Relaxed structures from a DFT study of a stack of MoSe2, WSe2 and WSe2 (bottom to top) in AbA BaB AcA stacking; sites lettered from the bottom, anions in capitals, strained to a common lattice

They can include metastable forms, forms that only their symmetry keeps from distorting, and reference structures, such as a clean host or a free molecule. Many lattices were held, and may come from another functional.

A free-standing sheet (1 Mo, 6 Se and 2 W atoms), relaxed in r2SCAN+rVV10:
9
Lattice="2.8604 -1.6514 0 2.8604 1.6514 0 0 0 31" pbc="T T F"
Se 0 0 7.236
Mo 1.907 0 8.897
Se 0 0 10.558
Se 1.907 0 13.819
W 0 0 15.487
Se 1.907 0 17.155
Se 0 0 20.436
W 3.814 0 22.103
Se 0 0 23.771

A free-standing sheet (1 Mo, 6 Se and 2 W atoms), relaxed in rev-vdW-DF2:
9
Lattice="2.8555 -1.6486 0 2.8555 1.6486 0 0 0 31" pbc="T T F"
Se 0 0 7.272
Mo 1.904 0 8.948
Se 0 0 10.628
Se 1.904 0 13.795
W 0 0 15.485
Se 1.904 0 17.174
Se 0 0 20.358
W 3.807 0 22.047
Se 0 0 23.734

A free-standing sheet (1 Mo, 6 Se and 2 W atoms), relaxed in optB86b-vdW:
9
Lattice="2.8534 -1.6474 0 2.8534 1.6474 0 0 0 31" pbc="T T F"
Se 0 0 7.258
Mo 1.902 0 8.935
Se 0 0 10.615
Se 1.902 0 13.794
W 0 0 15.484
Se 1.902 0 17.173
Se 0 0 20.372
W 3.805 0 22.061
Se 0 0 23.749

A free-standing sheet (1 Mo, 6 Se and 2 W atoms), relaxed in LDA:
9
Lattice="2.8144 -1.6249 0 2.8144 1.6249 0 0 0 31" pbc="T T F"
Se 0 0 7.423
Mo 1.876 0 9.083
Se 0 0 10.746
Se 1.876 0 13.805
W 0 0 15.479
Se 1.876 0 17.154
Se 0 0 20.241
W 3.753 0 21.915
Se 0 0 23.586
